Relaxed structures from a DFT study of a single Ir adatom on W(211)

They can include metastable forms and reference structures, such as a clean host or a free molecule. Learned potentials proposed many of the starting structures, and made any amorphous part.

A clean slab (W84), relaxed in r2SCAN+rVV10 with the first 36 atoms held:
84
Lattice="10.9521 0 0 0 13.4135 0 0 0 23.2" pbc="T T F"
W 0.913 0 2
W 3.651 0 2
W 6.389 0 2
W 9.127 0 2
W 0.913 4.471 2
W 3.651 4.471 2
W 6.389 4.471 2
W 9.127 4.471 2
W 0.913 8.942 2
W 3.651 8.942 2
W 6.389 8.942 2
W 9.127 8.942 2
W 1.825 2.236 3.291
W 4.563 2.236 3.291
W 7.301 2.236 3.291
W 10.039 2.236 3.291
W 1.825 6.707 3.291
W 4.563 6.707 3.291
W 7.301 6.707 3.291
W 10.039 6.707 3.291
W 1.825 11.178 3.291
W 4.563 11.178 3.291
W 7.301 11.178 3.291
W 10.039 11.178 3.291
W 0 0 4.581
W 2.738 0 4.581
W 5.476 0 4.581
W 8.214 0 4.581
W 0 4.471 4.581
W 2.738 4.471 4.581
W 5.476 4.471 4.581
W 8.214 4.471 4.581
W 0 8.942 4.581
W 2.738 8.942 4.581
W 5.476 8.942 4.581
W 8.214 8.942 4.581
W 0.888 2.236 5.873
W 3.626 2.236 5.873
W 6.364 2.236 5.873
W 9.102 2.236 5.873
W 0.888 6.707 5.873
W 3.626 6.707 5.873
W 6.364 6.707 5.873
W 9.102 6.707 5.873
W 0.888 11.178 5.873
W 3.626 11.178 5.873
W 6.364 11.178 5.873
W 9.102 11.178 5.873
W 1.783 0 7.178
W 4.521 0 7.178
W 7.259 0 7.178
W 9.997 0 7.178
W 1.783 4.471 7.178
W 4.521 4.471 7.178
W 7.259 4.471 7.178
W 9.997 4.471 7.178
W 1.783 8.942 7.178
W 4.521 8.942 7.178
W 7.259 8.942 7.178
W 9.997 8.942 7.178
W 2.721 2.236 8.477
W 5.459 2.236 8.477
W 8.197 2.236 8.477
W 10.935 2.236 8.477
W 2.721 6.707 8.477
W 5.459 6.707 8.477
W 8.197 6.707 8.477
W 10.935 6.707 8.477
W 2.721 11.178 8.477
W 5.459 11.178 8.477
W 8.197 11.178 8.477
W 10.935 11.178 8.477
W 0.981 0 9.579
W 3.719 0 9.579
W 6.457 0 9.579
W 9.195 0 9.579
W 0.981 4.471 9.579
W 3.719 4.471 9.579
W 6.457 4.471 9.579
W 9.195 4.471 9.579
W 0.981 8.942 9.579
W 3.719 8.942 9.579
W 6.457 8.942 9.579
W 9.195 8.942 9.579

A clean slab (W84), relaxed in PBEsol with the first 36 atoms held:
84
Lattice="10.9275 0 0 0 13.3834 0 0 0 23.1478" pbc="T T F"
W 0.911 0 1.996
W 3.643 0 1.996
W 6.374 0 1.996
W 9.106 0 1.996
W 0.911 4.461 1.996
W 3.643 4.461 1.996
W 6.374 4.461 1.996
W 9.106 4.461 1.996
W 0.911 8.922 1.996
W 3.643 8.922 1.996
W 6.374 8.922 1.996
W 9.106 8.922 1.996
W 1.821 2.231 3.283
W 4.553 2.231 3.283
W 7.285 2.231 3.283
W 10.017 2.231 3.283
W 1.821 6.692 3.283
W 4.553 6.692 3.283
W 7.285 6.692 3.283
W 10.017 6.692 3.283
W 1.821 11.153 3.283
W 4.553 11.153 3.283
W 7.285 11.153 3.283
W 10.017 11.153 3.283
W 0 0 4.571
W 2.732 0 4.571
W 5.464 0 4.571
W 8.196 0 4.571
W 0 4.461 4.571
W 2.732 4.461 4.571
W 5.464 4.461 4.571
W 8.196 4.461 4.571
W 0 8.922 4.571
W 2.732 8.922 4.571
W 5.464 8.922 4.571
W 8.196 8.922 4.571
W 0.884 2.231 5.858
W 3.616 2.231 5.858
W 6.348 2.231 5.858
W 9.08 2.231 5.858
W 0.884 6.692 5.858
W 3.616 6.692 5.858
W 6.348 6.692 5.858
W 9.08 6.692 5.858
W 0.884 11.153 5.858
W 3.616 11.153 5.858
W 6.348 11.153 5.858
W 9.08 11.153 5.858
W 1.777 0 7.158
W 4.509 0 7.158
W 7.241 0 7.158
W 9.973 0 7.158
W 1.777 4.461 7.158
W 4.509 4.461 7.158
W 7.241 4.461 7.158
W 9.973 4.461 7.158
W 1.777 8.922 7.158
W 4.509 8.922 7.158
W 7.241 8.922 7.158
W 9.973 8.922 7.158
W 2.712 2.231 8.456
W 5.444 2.231 8.456
W 8.176 2.231 8.456
W 10.908 2.231 8.456
W 2.712 6.692 8.456
W 5.444 6.692 8.456
W 8.176 6.692 8.456
W 10.908 6.692 8.456
W 2.712 11.153 8.456
W 5.444 11.153 8.456
W 8.176 11.153 8.456
W 10.908 11.153 8.456
W 0.974 0 9.551
W 3.706 0 9.551
W 6.438 0 9.551
W 9.17 0 9.551
W 0.974 4.461 9.551
W 3.706 4.461 9.551
W 6.438 4.461 9.551
W 9.17 4.461 9.551
W 0.974 8.922 9.551
W 3.706 8.922 9.551
W 6.438 8.922 9.551
W 9.17 8.922 9.551

A clean slab (W84), relaxed in RPBE with the first 36 atoms held:
84
Lattice="11.0765 0 0 0 13.5659 0 0 0 23.4636" pbc="T T F"
W 0.923 0 2.023
W 3.692 0 2.023
W 6.461 0 2.023
W 9.23 0 2.023
W 0.923 4.522 2.023
W 3.692 4.522 2.023
W 6.461 4.522 2.023
W 9.23 4.522 2.023
W 0.923 9.044 2.023
W 3.692 9.044 2.023
W 6.461 9.044 2.023
W 9.23 9.044 2.023
W 1.846 2.261 3.328
W 4.615 2.261 3.328
W 7.384 2.261 3.328
W 10.153 2.261 3.328
W 1.846 6.783 3.328
W 4.615 6.783 3.328
W 7.384 6.783 3.328
W 10.153 6.783 3.328
W 1.846 11.305 3.328
W 4.615 11.305 3.328
W 7.384 11.305 3.328
W 10.153 11.305 3.328
W 0 0 4.633
W 2.769 0 4.633
W 5.538 0 4.633
W 8.307 0 4.633
W 0 4.522 4.633
W 2.769 4.522 4.633
W 5.538 4.522 4.633
W 8.307 4.522 4.633
W 0 9.044 4.633
W 2.769 9.044 4.633
W 5.538 9.044 4.633
W 8.307 9.044 4.633
W 0.896 2.261 5.938
W 3.665 2.261 5.938
W 6.434 2.261 5.938
W 9.203 2.261 5.938
W 0.896 6.783 5.938
W 3.665 6.783 5.938
W 6.434 6.783 5.938
W 9.203 6.783 5.938
W 0.896 11.305 5.938
W 3.665 11.305 5.938
W 6.434 11.305 5.938
W 9.203 11.305 5.938
W 1.799 0 7.258
W 4.568 0 7.258
W 7.337 0 7.258
W 10.106 0 7.258
W 1.799 4.522 7.258
W 4.568 4.522 7.258
W 7.337 4.522 7.258
W 10.106 4.522 7.258
W 1.799 9.044 7.258
W 4.568 9.044 7.258
W 7.337 9.044 7.258
W 10.106 9.044 7.258
W 2.753 2.261 8.574
W 5.522 2.261 8.574
W 8.291 2.261 8.574
W 11.06 2.261 8.574
W 2.753 6.783 8.574
W 5.522 6.783 8.574
W 8.291 6.783 8.574
W 11.06 6.783 8.574
W 2.753 11.305 8.574
W 5.522 11.305 8.574
W 8.291 11.305 8.574
W 11.06 11.305 8.574
W 0.992 0 9.679
W 3.762 0 9.679
W 6.531 0 9.679
W 9.3 0 9.679
W 0.992 4.522 9.679
W 3.762 4.522 9.679
W 6.531 4.522 9.679
W 9.3 4.522 9.679
W 0.992 9.044 9.679
W 3.762 9.044 9.679
W 6.531 9.044 9.679
W 9.3 9.044 9.679
